Relaxed surfaces of VMg13Ni4O18 (C2)

Miller indices refer to the conventional cell with roughly a = 12.6 Å, b = 12.6 Å, c = 8.4 Å, beta = 89.9°. A slab's termination, or an adsorbate's site, needn't be the most stable one. Unless it was free, the lattice is the bulk crystal's, which may come from another functional.

A (001) slab with CO added as an adsorbate (CMg52Ni16O73V4), relaxed in r2SCAN+U with the first 54 atoms held:
146
Lattice="8.9232 0 0 -0.0054 8.9232 0 0 0 29.3088" pbc="T T F"
O 0.772 0.704 6.045
O 6.651 0.706 6.009
V 8.172 2.227 6.002
O 6.65 3.747 6.014
O 0.769 3.751 6.046
O 0.735 6.688 6.022
O 3.705 6.688 6.018
O 3.713 0.738 6.053
Mg 2.231 2.226 6.095
Mg 5.194 2.227 6.088
O 3.711 3.716 6.053
Mg 2.227 5.212 6.089
Mg 5.188 5.208 6.098
Mg 8.168 5.209 6.098
O 6.68 6.688 6.055
Mg 2.226 8.165 6.091
Mg 5.186 8.169 6.097
Mg 8.168 8.168 6.097
Ni 6.68 0.745 8.124
O 8.178 2.227 8.13
Ni 6.677 3.71 8.134
Ni 0.742 6.688 8.141
Ni 3.698 6.688 8.148
Mg 0.732 0.731 8.158
Mg 3.716 0.731 8.169
O 2.222 2.226 8.169
O 5.191 2.227 8.155
Mg 0.73 3.724 8.156
Mg 3.713 3.72 8.167
O 2.224 5.198 8.161
O 5.191 5.202 8.166
O 8.169 5.198 8.159
Mg 6.679 6.69 8.159
O 2.222 8.18 8.162
O 5.188 8.175 8.164
O 8.169 8.178 8.156
O 0.732 0.738 10.244
O 6.687 0.737 10.212
Ni 5.203 2.23 10.249
Ni 8.165 2.232 10.228
O 0.734 3.717 10.24
O 6.682 3.72 10.243
Ni 2.22 5.21 10.249
Mg 5.186 5.197 10.24
Mg 8.175 5.195 10.238
O 0.725 6.686 10.248
O 3.712 6.687 10.249
O 6.682 6.691 10.247
Mg 5.187 8.184 10.242
Mg 8.175 8.181 10.238
O 3.713 0.739 10.255
Mg 2.221 2.227 10.251
O 3.708 3.714 10.251
Ni 2.218 8.164 10.253
Mg 0.743 0.733 12.337
Mg 3.708 0.736 12.346
O 2.219 2.224 12.35
O 8.206 2.263 12.306
Mg 0.74 3.722 12.337
Mg 3.701 3.718 12.345
Mg 6.677 3.714 12.334
O 5.188 5.2 12.343
O 8.168 5.197 12.346
Mg 0.741 6.681 12.34
Mg 3.694 6.682 12.336
Mg 6.678 6.684 12.349
O 8.196 8.15 12.35
O 5.167 8.151 12.349
V 6.696 0.753 12.364
O 5.171 2.253 12.367
O 2.219 5.202 12.361
O 2.219 8.168 12.36
V 8.149 2.206 14.444
O 6.647 3.73 14.441
O 0.73 6.678 14.448
O 3.696 6.68 14.447
O 0.752 0.702 14.458
O 3.704 0.732 14.462
O 6.638 0.695 14.502
Mg 2.216 2.221 14.46
Mg 5.186 2.223 14.474
O 0.748 3.731 14.46
O 3.7 3.711 14.465
Mg 2.217 5.204 14.472
Mg 5.181 5.199 14.462
Mg 8.164 5.193 14.463
O 6.675 6.681 14.458
Mg 2.216 8.158 14.467
Mg 5.175 8.16 14.47
Mg 8.165 8.159 14.47
Mg 0.721 0.723 16.571
Mg 3.706 0.724 16.571
Ni 6.67 0.736 16.579
O 2.209 2.217 16.562
O 5.18 2.218 16.564
O 8.164 2.215 16.597
Mg 0.718 3.711 16.571
Mg 3.703 3.713 16.568
Ni 6.67 3.698 16.558
O 2.211 5.185 16.56
O 5.184 5.192 16.556
O 8.161 5.187 16.556
Ni 0.734 6.678 16.554
Ni 3.687 6.679 16.558
Mg 6.672 6.68 16.556
O 2.211 8.174 16.559
O 5.18 8.166 16.567
O 8.16 8.17 16.563
O 3.703 0.73 18.648
O 3.698 3.708 18.641
Mg 5.179 5.188 18.637
Mg 8.171 5.182 18.644
O 0.719 6.676 18.645
O 3.701 6.676 18.646
O 6.672 6.681 18.638
Mg 5.174 8.169 18.649
Mg 8.165 8.169 18.648
O 0.725 0.728 18.65
O 6.673 0.722 18.675
Mg 2.207 2.223 18.655
Ni 5.192 2.221 18.672
Ni 8.158 2.223 18.687
O 0.727 3.709 18.658
O 6.672 3.71 18.652
Ni 2.208 5.198 18.663
Ni 2.21 8.156 18.665
Mg 0.733 0.725 20.705
Mg 3.696 0.726 20.708
Mg 3.698 3.712 20.699
Mg 6.672 3.707 20.715
Mg 0.732 6.673 20.712
Mg 3.688 6.673 20.716
Mg 6.671 6.669 20.709
V 6.674 0.727 20.802
O 2.221 2.211 20.762
O 8.187 2.242 20.793
O 5.156 2.251 20.792
Mg 0.723 3.717 20.771
O 2.219 5.201 20.789
O 5.183 5.189 20.753
O 8.154 5.197 20.753
O 5.146 8.13 20.762
O 8.194 8.133 20.761
O 2.209 8.163 20.787
C 1.099 3.571 23.161
O 1.524 3.406 24.193

A (001) slab with CO added as an adsorbate (CMg52Ni16O73V4), relaxed in r2SCAN+U with the first 54 atoms held:
146
Lattice="8.9232 0 0 -0.0054 8.9232 0 0 0 29.3088" pbc="T T F"
O 0.772 0.704 6.045
O 6.651 0.706 6.009
V 8.172 2.227 6.002
O 6.65 3.747 6.014
O 0.769 3.751 6.046
O 0.735 6.688 6.022
O 3.705 6.688 6.018
O 3.713 0.738 6.053
Mg 2.231 2.226 6.095
Mg 5.194 2.227 6.088
O 3.711 3.716 6.053
Mg 2.227 5.212 6.089
Mg 5.188 5.208 6.098
Mg 8.168 5.209 6.098
O 6.68 6.688 6.055
Mg 2.226 8.165 6.091
Mg 5.186 8.169 6.097
Mg 8.168 8.168 6.097
Ni 6.68 0.745 8.124
O 8.178 2.227 8.13
Ni 6.677 3.71 8.134
Ni 0.742 6.688 8.141
Ni 3.698 6.688 8.148
Mg 0.732 0.731 8.158
Mg 3.716 0.731 8.169
O 2.222 2.226 8.169
O 5.191 2.227 8.155
Mg 0.73 3.724 8.156
Mg 3.713 3.72 8.167
O 2.224 5.198 8.161
O 5.191 5.202 8.166
O 8.169 5.198 8.159
Mg 6.679 6.69 8.159
O 2.222 8.18 8.162
O 5.188 8.175 8.164
O 8.169 8.178 8.156
O 0.732 0.738 10.244
O 6.687 0.737 10.212
Ni 5.203 2.23 10.249
Ni 8.165 2.232 10.228
O 0.734 3.717 10.24
O 6.682 3.72 10.243
Ni 2.22 5.21 10.249
Mg 5.186 5.197 10.24
Mg 8.175 5.195 10.238
O 0.725 6.686 10.248
O 3.712 6.687 10.249
O 6.682 6.691 10.247
Mg 5.187 8.184 10.242
Mg 8.175 8.181 10.238
O 3.713 0.739 10.255
Mg 2.221 2.227 10.251
O 3.708 3.714 10.251
Ni 2.218 8.164 10.253
Mg 0.742 0.733 12.337
Mg 3.708 0.736 12.346
O 2.219 2.224 12.35
O 8.206 2.263 12.306
Mg 0.74 3.722 12.337
Mg 3.701 3.718 12.345
Mg 6.677 3.714 12.333
O 5.188 5.2 12.342
O 8.168 5.197 12.346
Mg 0.74 6.681 12.34
Mg 3.694 6.682 12.336
Mg 6.678 6.685 12.349
O 8.195 8.15 12.35
O 5.167 8.152 12.349
V 6.696 0.753 12.365
O 5.172 2.253 12.367
O 2.219 5.202 12.361
O 2.219 8.168 12.36
V 8.148 2.205 14.444
O 6.647 3.729 14.441
O 0.73 6.679 14.448
O 3.697 6.681 14.447
O 0.752 0.701 14.458
O 3.705 0.731 14.462
O 6.638 0.695 14.506
Mg 2.217 2.22 14.458
Mg 5.187 2.222 14.475
O 0.748 3.73 14.459
O 3.7 3.711 14.465
Mg 2.217 5.204 14.472
Mg 5.181 5.199 14.462
Mg 8.163 5.194 14.461
O 6.674 6.682 14.458
Mg 2.216 8.158 14.467
Mg 5.176 8.161 14.471
Mg 8.163 8.16 14.471
Mg 0.722 0.722 16.57
Mg 3.706 0.723 16.57
Ni 6.67 0.736 16.591
O 2.209 2.217 16.557
O 5.182 2.216 16.566
O 8.161 2.211 16.596
Mg 0.717 3.71 16.565
Mg 3.704 3.713 16.567
Ni 6.67 3.699 16.557
O 2.212 5.186 16.558
O 5.184 5.193 16.555
O 8.161 5.188 16.551
Ni 0.733 6.679 16.554
Ni 3.688 6.679 16.559
Mg 6.672 6.679 16.555
O 2.211 8.173 16.557
O 5.183 8.169 16.57
O 8.157 8.172 16.565
O 0.728 0.727 18.647
O 3.7 0.729 18.644
Mg 2.212 2.219 18.645
O 0.725 3.708 18.642
O 3.698 3.708 18.641
O 6.673 3.714 18.648
Mg 5.178 5.186 18.636
Mg 8.168 5.185 18.634
O 0.718 6.677 18.645
O 3.702 6.676 18.648
O 6.673 6.677 18.636
O 6.675 0.723 18.734
Ni 5.197 2.217 18.672
Ni 8.152 2.216 18.682
Ni 2.211 5.2 18.66
Ni 2.209 8.155 18.663
Mg 5.18 8.174 18.651
Mg 8.161 8.175 18.651
Mg 0.737 0.728 20.706
Mg 3.691 0.729 20.704
O 2.213 2.218 20.749
Mg 0.732 3.711 20.708
Mg 3.693 3.709 20.706
Mg 6.673 3.706 20.713
Mg 0.733 6.67 20.715
Mg 3.687 6.671 20.717
Mg 6.672 6.664 20.707
O 5.162 8.145 20.737
O 8.179 8.145 20.739
O 5.17 2.234 20.765
O 8.18 2.235 20.772
O 2.211 5.193 20.785
O 5.183 5.188 20.752
O 8.162 5.188 20.752
O 2.209 8.162 20.785
V 6.675 0.722 20.95
C 6.687 0.711 22.968
O 6.708 0.705 24.115

A (001) slab with H2O added as an adsorbate (H2Mg52Ni16O73V4), relaxed in r2SCAN+U with the first 54 atoms held:
147
Lattice="8.9232 0 0 -0.0054 8.9232 0 0 0 29.3088" pbc="T T F"
O 0.772 0.704 6.045
O 6.651 0.706 6.009
V 8.172 2.227 6.002
O 6.65 3.747 6.014
O 0.769 3.751 6.046
O 0.735 6.688 6.022
O 3.705 6.688 6.018
O 3.713 0.738 6.053
Mg 2.231 2.226 6.095
Mg 5.194 2.227 6.088
O 3.711 3.716 6.053
Mg 2.227 5.212 6.089
Mg 5.188 5.208 6.098
Mg 8.168 5.209 6.098
O 6.68 6.688 6.055
Mg 2.226 8.165 6.091
Mg 5.186 8.169 6.097
Mg 8.168 8.168 6.097
Ni 6.68 0.745 8.124
O 8.178 2.227 8.13
Ni 6.677 3.71 8.134
Ni 0.742 6.688 8.141
Ni 3.698 6.688 8.148
Mg 0.732 0.731 8.158
Mg 3.716 0.731 8.169
O 2.222 2.226 8.169
O 5.191 2.227 8.155
Mg 0.73 3.724 8.156
Mg 3.713 3.72 8.167
O 2.224 5.198 8.161
O 5.191 5.202 8.166
O 8.169 5.198 8.159
Mg 6.679 6.69 8.159
O 2.222 8.18 8.162
O 5.188 8.175 8.164
O 8.169 8.178 8.156
O 0.732 0.738 10.244
O 6.687 0.737 10.212
Ni 5.203 2.23 10.249
Ni 8.165 2.232 10.228
O 0.734 3.717 10.24
O 6.682 3.72 10.243
Ni 2.22 5.21 10.249
Mg 5.186 5.197 10.24
Mg 8.175 5.195 10.238
O 0.725 6.686 10.248
O 3.712 6.687 10.249
O 6.682 6.691 10.247
Mg 5.187 8.184 10.242
Mg 8.175 8.181 10.238
O 3.713 0.739 10.255
Mg 2.221 2.227 10.251
O 3.708 3.714 10.251
Ni 2.218 8.164 10.253
Mg 0.742 0.733 12.337
Mg 3.708 0.736 12.346
O 2.219 2.224 12.35
O 8.206 2.263 12.306
Mg 0.74 3.722 12.337
Mg 3.701 3.718 12.345
Mg 6.677 3.714 12.333
O 5.188 5.2 12.343
O 8.168 5.197 12.346
Mg 0.74 6.681 12.34
Mg 3.694 6.682 12.336
Mg 6.678 6.684 12.349
O 8.195 8.15 12.35
O 5.167 8.151 12.348
V 6.696 0.753 12.364
O 5.171 2.253 12.367
O 2.219 5.202 12.361
O 2.219 8.168 12.36
V 8.148 2.205 14.445
O 6.647 3.73 14.441
O 0.73 6.678 14.448
O 3.696 6.68 14.447
O 0.751 0.702 14.458
O 3.704 0.731 14.462
O 6.638 0.695 14.503
Mg 2.216 2.22 14.459
Mg 5.186 2.223 14.475
O 0.748 3.73 14.46
O 3.699 3.712 14.465
Mg 2.216 5.204 14.472
Mg 5.181 5.199 14.462
Mg 8.163 5.194 14.462
O 6.674 6.681 14.458
Mg 2.216 8.158 14.467
Mg 5.175 8.16 14.47
Mg 8.164 8.159 14.471
Mg 0.719 0.722 16.571
Mg 3.707 0.723 16.57
Ni 6.669 0.735 16.583
O 2.208 2.216 16.56
O 5.179 2.219 16.563
O 8.164 2.214 16.599
Mg 0.716 3.71 16.567
Mg 3.704 3.714 16.566
Ni 6.67 3.697 16.558
O 2.209 5.186 16.558
O 5.186 5.193 16.557
O 8.16 5.188 16.555
Ni 0.732 6.68 16.555
Ni 3.688 6.679 16.558
Mg 6.672 6.681 16.556
O 2.209 8.174 16.56
O 5.179 8.164 16.568
O 8.16 8.169 16.565
O 3.699 0.729 18.646
Mg 2.217 2.22 18.646
O 0.723 3.706 18.646
O 3.695 3.712 18.638
Mg 5.177 5.186 18.638
Mg 8.168 5.186 18.639
O 3.698 6.673 18.643
O 6.678 6.682 18.643
O 0.718 0.727 18.653
O 6.671 0.725 18.675
Ni 5.192 2.221 18.672
Ni 8.152 2.218 18.691
O 6.678 3.71 18.653
Ni 2.211 5.201 18.659
O 0.715 6.68 18.651
Ni 2.212 8.154 18.664
Mg 5.175 8.173 18.653
Mg 8.16 8.174 18.656
Mg 0.761 0.731 20.693
Mg 3.71 0.729 20.712
O 2.218 2.218 20.749
Mg 0.737 3.715 20.709
Mg 3.695 3.71 20.706
Mg 6.668 3.705 20.715
Mg 0.741 6.665 20.719
Mg 3.69 6.672 20.716
Mg 6.662 6.662 20.71
O 5.144 8.119 20.744
O 5.151 2.259 20.774
O 8.209 2.253 20.836
O 2.213 5.192 20.791
O 5.183 5.187 20.751
O 8.161 5.189 20.756
O 8.208 8.126 20.816
O 2.212 8.163 20.785
V 6.67 0.727 20.853
H 7.765 8.83 22.798
O 7.181 0.643 23.045
H 7.744 1.427 22.969

A (001) slab with H2O added as an adsorbate (H2Mg52Ni16O73V4), relaxed in r2SCAN+U with the first 54 atoms held:
147
Lattice="8.9232 0 0 -0.0054 8.9232 0 0 0 29.3088" pbc="T T F"
O 0.772 0.704 6.045
O 6.651 0.706 6.009
V 8.172 2.227 6.002
O 6.65 3.747 6.014
O 0.769 3.751 6.046
O 0.735 6.688 6.022
O 3.705 6.688 6.018
O 3.713 0.738 6.053
Mg 2.231 2.226 6.095
Mg 5.194 2.227 6.088
O 3.711 3.716 6.053
Mg 2.227 5.212 6.089
Mg 5.188 5.208 6.098
Mg 8.168 5.209 6.098
O 6.68 6.688 6.055
Mg 2.226 8.165 6.091
Mg 5.186 8.169 6.097
Mg 8.168 8.168 6.097
Ni 6.68 0.745 8.124
O 8.178 2.227 8.13
Ni 6.677 3.71 8.134
Ni 0.742 6.688 8.141
Ni 3.698 6.688 8.148
Mg 0.732 0.731 8.158
Mg 3.716 0.731 8.169
O 2.222 2.226 8.169
O 5.191 2.227 8.155
Mg 0.73 3.724 8.156
Mg 3.713 3.72 8.167
O 2.224 5.198 8.161
O 5.191 5.202 8.166
O 8.169 5.198 8.159
Mg 6.679 6.69 8.159
O 2.222 8.18 8.162
O 5.188 8.175 8.164
O 8.169 8.178 8.156
O 0.732 0.738 10.244
O 6.687 0.737 10.212
Ni 5.203 2.23 10.249
Ni 8.165 2.232 10.228
O 0.734 3.717 10.24
O 6.682 3.72 10.243
Ni 2.22 5.21 10.249
Mg 5.186 5.197 10.24
Mg 8.175 5.195 10.238
O 0.725 6.686 10.248
O 3.712 6.687 10.249
O 6.682 6.691 10.247
Mg 5.187 8.184 10.242
Mg 8.175 8.181 10.238
O 3.713 0.739 10.255
Mg 2.221 2.227 10.251
O 3.708 3.714 10.251
Ni 2.218 8.164 10.253
Mg 0.743 0.733 12.337
Mg 3.708 0.736 12.346
O 2.219 2.224 12.35
O 8.206 2.263 12.306
Mg 0.74 3.722 12.338
Mg 3.701 3.718 12.345
Mg 6.677 3.714 12.333
O 5.188 5.2 12.343
O 8.168 5.197 12.346
Mg 0.741 6.681 12.34
Mg 3.694 6.682 12.336
Mg 6.678 6.684 12.349
O 8.196 8.15 12.35
O 5.167 8.151 12.349
V 6.696 0.753 12.364
O 5.171 2.253 12.367
O 2.219 5.202 12.361
O 2.219 8.168 12.36
V 8.149 2.206 14.445
O 6.647 3.73 14.441
O 0.73 6.678 14.448
O 3.696 6.68 14.446
O 0.752 0.702 14.458
O 3.704 0.732 14.462
O 6.638 0.695 14.502
Mg 2.215 2.221 14.46
Mg 5.186 2.223 14.474
O 0.749 3.731 14.461
O 3.699 3.711 14.465
Mg 2.216 5.203 14.472
Mg 5.181 5.199 14.462
Mg 8.164 5.193 14.463
O 6.675 6.681 14.458
Mg 2.216 8.158 14.467
Mg 5.175 8.16 14.47
Mg 8.165 8.159 14.47
Mg 0.722 0.724 16.571
Mg 3.705 0.725 16.571
Ni 6.67 0.736 16.578
O 2.208 2.218 16.564
O 5.179 2.218 16.564
O 8.165 2.215 16.597
Mg 0.719 3.71 16.574
Mg 3.701 3.713 16.567
Ni 6.67 3.698 16.557
O 2.21 5.184 16.562
O 5.183 5.192 16.555
O 8.161 5.187 16.556
Ni 0.734 6.678 16.554
Ni 3.687 6.678 16.557
Mg 6.672 6.68 16.555
O 2.211 8.174 16.559
O 5.178 8.166 16.566
O 8.16 8.17 16.562
O 3.702 0.731 18.65
O 3.695 3.707 18.642
O 6.67 3.711 18.649
Mg 5.181 5.189 18.633
Mg 8.17 5.182 18.643
O 0.721 6.676 18.644
O 3.7 6.675 18.645
O 6.67 6.682 18.634
Mg 5.174 8.168 18.646
Mg 8.164 8.169 18.645
O 0.729 0.728 18.65
O 6.672 0.721 18.672
Mg 2.205 2.223 18.661
Ni 5.193 2.221 18.669
Ni 8.159 2.224 18.685
O 0.73 3.709 18.67
Ni 2.207 5.198 18.669
Ni 2.21 8.155 18.663
Mg 0.726 0.716 20.701
Mg 3.702 0.719 20.708
Mg 3.712 3.716 20.685
Mg 6.674 3.707 20.717
O 5.184 5.189 20.749
O 8.148 5.204 20.746
Mg 0.73 6.676 20.709
Mg 3.689 6.674 20.714
Mg 6.671 6.67 20.707
V 6.675 0.727 20.8
O 2.232 2.197 20.8
O 8.185 2.238 20.776
O 5.157 2.251 20.789
Mg 0.687 3.727 20.802
O 2.225 5.204 20.811
O 5.145 8.127 20.761
O 8.193 8.132 20.755
O 2.208 8.162 20.786
H 1.708 2.843 22.623
O 1.129 3.546 22.982
H 1.699 4.326 23.011

A (001) slab with H2O added as an adsorbate (H2Mg52Ni16O73V4), relaxed in r2SCAN+U with the first 54 atoms held:
147
Lattice="8.9232 0 0 -0.0054 8.9232 0 0 0 29.3088" pbc="T T F"
O 0.772 0.704 6.045
O 6.651 0.706 6.009
V 8.172 2.227 6.002
O 6.65 3.747 6.014
O 0.769 3.751 6.046
O 0.735 6.688 6.022
O 3.705 6.688 6.018
O 3.713 0.738 6.053
Mg 2.231 2.226 6.095
Mg 5.194 2.227 6.088
O 3.711 3.716 6.053
Mg 2.227 5.212 6.089
Mg 5.188 5.208 6.098
Mg 8.168 5.209 6.098
O 6.68 6.688 6.055
Mg 2.226 8.165 6.091
Mg 5.186 8.169 6.097
Mg 8.168 8.168 6.097
Ni 6.68 0.745 8.124
O 8.178 2.227 8.13
Ni 6.677 3.71 8.134
Ni 0.742 6.688 8.141
Ni 3.698 6.688 8.148
Mg 0.732 0.731 8.158
Mg 3.716 0.731 8.169
O 2.222 2.226 8.169
O 5.191 2.227 8.155
Mg 0.73 3.724 8.156
Mg 3.713 3.72 8.167
O 2.224 5.198 8.161
O 5.191 5.202 8.166
O 8.169 5.198 8.159
Mg 6.679 6.69 8.159
O 2.222 8.18 8.162
O 5.188 8.175 8.164
O 8.169 8.178 8.156
O 0.732 0.738 10.244
O 6.687 0.737 10.212
Ni 5.203 2.23 10.249
Ni 8.165 2.232 10.228
O 0.734 3.717 10.24
O 6.682 3.72 10.243
Ni 2.22 5.21 10.249
Mg 5.186 5.197 10.24
Mg 8.175 5.195 10.238
O 0.725 6.686 10.248
O 3.712 6.687 10.249
O 6.682 6.691 10.247
Mg 5.187 8.184 10.242
Mg 8.175 8.181 10.238
O 3.713 0.739 10.255
Mg 2.221 2.227 10.251
O 3.708 3.714 10.251
Ni 2.218 8.164 10.253
Mg 0.743 0.733 12.337
Mg 3.708 0.736 12.346
O 2.219 2.224 12.35
O 8.206 2.264 12.306
Mg 0.741 3.722 12.337
Mg 3.701 3.718 12.346
Mg 6.677 3.714 12.333
O 5.188 5.2 12.343
O 8.168 5.197 12.346
Mg 0.741 6.68 12.34
Mg 3.694 6.682 12.336
Mg 6.678 6.684 12.349
O 8.195 8.15 12.35
O 5.167 8.152 12.348
V 6.696 0.753 12.364
O 5.171 2.253 12.367
O 2.219 5.202 12.361
O 2.219 8.168 12.36
V 8.148 2.206 14.443
O 6.647 3.73 14.441
O 0.731 6.678 14.448
O 3.697 6.68 14.447
O 0.752 0.702 14.459
O 3.704 0.732 14.462
O 6.638 0.695 14.502
Mg 2.217 2.221 14.46
Mg 5.185 2.224 14.475
O 0.749 3.731 14.46
O 3.7 3.712 14.466
Mg 2.218 5.203 14.472
Mg 5.18 5.198 14.463
Mg 8.163 5.194 14.462
O 6.673 6.681 14.458
Mg 2.217 8.158 14.467
Mg 5.175 8.16 14.47
Mg 8.164 8.159 14.47
Mg 0.721 0.724 16.57
Mg 3.707 0.724 16.57
Ni 6.67 0.736 16.578
O 2.211 2.219 16.562
O 5.179 2.22 16.566
O 8.163 2.215 16.595
Mg 0.718 3.711 16.566
Mg 3.704 3.714 16.577
Ni 6.669 3.699 16.559
O 2.213 5.185 16.561
O 5.183 5.191 16.561
O 8.159 5.188 16.553
Ni 0.734 6.678 16.553
Ni 3.688 6.678 16.558
Mg 6.67 6.679 16.557
O 2.212 8.173 16.558
O 5.179 8.165 16.567
O 8.159 8.168 16.561
O 0.723 0.727 18.645
O 3.701 0.726 18.645
O 0.724 3.709 18.641
Mg 8.167 5.187 18.635
O 0.719 6.676 18.64
O 3.705 6.672 18.648
O 6.67 6.678 18.642
Mg 5.177 8.172 18.648
Mg 8.168 8.171 18.645
O 6.678 0.721 18.672
Mg 2.215 2.221 18.655
Ni 5.188 2.225 18.675
Ni 8.157 2.22 18.679
O 3.698 3.713 18.671
O 6.671 3.717 18.655
Ni 2.213 5.196 18.667
Mg 5.174 5.18 18.651
Ni 2.207 8.158 18.66
Mg 0.733 0.728 20.709
Mg 3.695 0.73 20.708
O 2.197 2.203 20.748
Mg 0.728 3.711 20.703
Mg 6.688 3.693 20.71
Mg 0.731 6.672 20.71
Mg 3.674 6.692 20.693
Mg 6.686 6.683 20.711
V 6.674 0.729 20.8
O 5.166 2.24 20.762
O 8.195 2.25 20.792
Mg 3.664 3.664 20.81
O 2.202 5.206 20.793
O 5.209 5.216 20.808
O 8.164 5.188 20.751
O 5.144 8.133 20.757
O 8.198 8.131 20.759
O 2.208 8.164 20.782
H 4.646 4.768 22.425
O 4.062 4.141 22.929
H 3.32 4.671 23.238

A (001) slab with H2O added as an adsorbate (H2Mg52Ni16O73V4), relaxed in r2SCAN+U with the first 54 atoms held:
147
Lattice="8.9232 0 0 -0.0054 8.9232 0 0 0 29.3088" pbc="T T F"
O 0.772 0.704 6.045
O 6.651 0.706 6.009
V 8.172 2.227 6.002
O 6.65 3.747 6.014
O 0.769 3.751 6.046
O 0.735 6.688 6.022
O 3.705 6.688 6.018
O 3.713 0.738 6.053
Mg 2.231 2.226 6.095
Mg 5.194 2.227 6.088
O 3.711 3.716 6.053
Mg 2.227 5.212 6.089
Mg 5.188 5.208 6.098
Mg 8.168 5.209 6.098
O 6.68 6.688 6.055
Mg 2.226 8.165 6.091
Mg 5.186 8.169 6.097
Mg 8.168 8.168 6.097
Ni 6.68 0.745 8.124
O 8.178 2.227 8.13
Ni 6.677 3.71 8.134
Ni 0.742 6.688 8.141
Ni 3.698 6.688 8.148
Mg 0.732 0.731 8.158
Mg 3.716 0.731 8.169
O 2.222 2.226 8.169
O 5.191 2.227 8.155
Mg 0.73 3.724 8.156
Mg 3.713 3.72 8.167
O 2.224 5.198 8.161
O 5.191 5.202 8.166
O 8.169 5.198 8.159
Mg 6.679 6.69 8.159
O 2.222 8.18 8.162
O 5.188 8.175 8.164
O 8.169 8.178 8.156
O 0.732 0.738 10.244
O 6.687 0.737 10.212
Ni 5.203 2.23 10.249
Ni 8.165 2.232 10.228
O 0.734 3.717 10.24
O 6.682 3.72 10.243
Ni 2.22 5.21 10.249
Mg 5.186 5.197 10.24
Mg 8.175 5.195 10.238
O 0.725 6.686 10.248
O 3.712 6.687 10.249
O 6.682 6.691 10.247
Mg 5.187 8.184 10.242
Mg 8.175 8.181 10.238
O 3.713 0.739 10.255
Mg 2.221 2.227 10.251
O 3.708 3.714 10.251
Ni 2.218 8.164 10.253
Mg 0.743 0.733 12.337
Mg 3.708 0.736 12.346
O 2.219 2.224 12.35
O 8.206 2.264 12.306
Mg 0.74 3.722 12.337
Mg 3.701 3.718 12.346
Mg 6.677 3.715 12.334
O 5.188 5.2 12.343
O 8.168 5.198 12.346
Mg 0.741 6.681 12.341
Mg 3.694 6.682 12.336
Mg 6.678 6.684 12.349
O 8.196 8.15 12.35
O 5.167 8.152 12.348
V 6.696 0.753 12.364
O 5.171 2.253 12.367
O 2.219 5.202 12.361
O 2.219 8.168 12.36
V 8.149 2.205 14.444
O 6.647 3.73 14.441
O 0.73 6.678 14.45
O 3.696 6.68 14.447
O 0.752 0.701 14.459
O 3.704 0.731 14.462
O 6.639 0.695 14.502
Mg 2.216 2.22 14.459
Mg 5.186 2.223 14.475
O 0.748 3.731 14.46
O 3.699 3.712 14.465
Mg 2.216 5.205 14.472
Mg 5.181 5.199 14.462
Mg 8.164 5.194 14.463
O 6.675 6.681 14.458
Mg 2.216 8.157 14.468
Mg 5.175 8.16 14.47
Mg 8.165 8.158 14.471
Mg 0.721 0.722 16.571
Mg 3.706 0.723 16.57
Ni 6.671 0.735 16.579
O 2.21 2.217 16.559
O 5.179 2.218 16.563
O 8.165 2.214 16.595
Mg 0.718 3.712 16.567
Mg 3.702 3.714 16.567
Ni 6.671 3.699 16.557
O 2.211 5.187 16.561
O 5.184 5.193 16.555
O 8.161 5.189 16.556
Ni 0.735 6.679 16.563
Ni 3.686 6.679 16.558
Mg 6.673 6.68 16.556
O 2.21 8.173 16.563
O 5.179 8.166 16.566
O 8.161 8.168 16.565
O 0.729 0.727 18.65
O 3.7 0.728 18.648
Mg 2.213 2.219 18.646
O 0.728 3.709 18.643
O 3.696 3.71 18.639
O 6.671 3.708 18.647
Mg 5.182 5.184 18.633
Mg 8.171 5.19 18.644
O 3.695 6.678 18.646
O 6.67 6.68 18.634
Mg 5.177 8.172 18.646
O 6.672 0.727 18.672
Ni 5.191 2.223 18.67
Ni 8.155 2.221 18.68
Ni 2.206 5.203 18.669
O 0.727 6.676 18.669
Ni 2.205 8.154 18.676
Mg 8.171 8.165 18.655
Mg 0.726 0.738 20.702
Mg 3.699 0.736 20.709
O 2.211 2.218 20.749
Mg 0.726 3.707 20.702
Mg 3.696 3.707 20.704
Mg 6.672 3.706 20.715
O 5.182 5.19 20.746
O 8.148 5.175 20.744
Mg 3.705 6.669 20.69
Mg 6.671 6.669 20.71
O 8.181 8.144 20.743
V 6.673 0.729 20.8
O 8.193 2.25 20.792
O 5.152 2.253 20.791
O 2.225 5.18 20.819
Mg 0.689 6.665 20.812
O 5.147 8.13 20.754
O 2.225 8.18 20.84
H 1.75 7.491 22.694
H 1.728 5.977 22.894
O 1.165 6.762 22.976
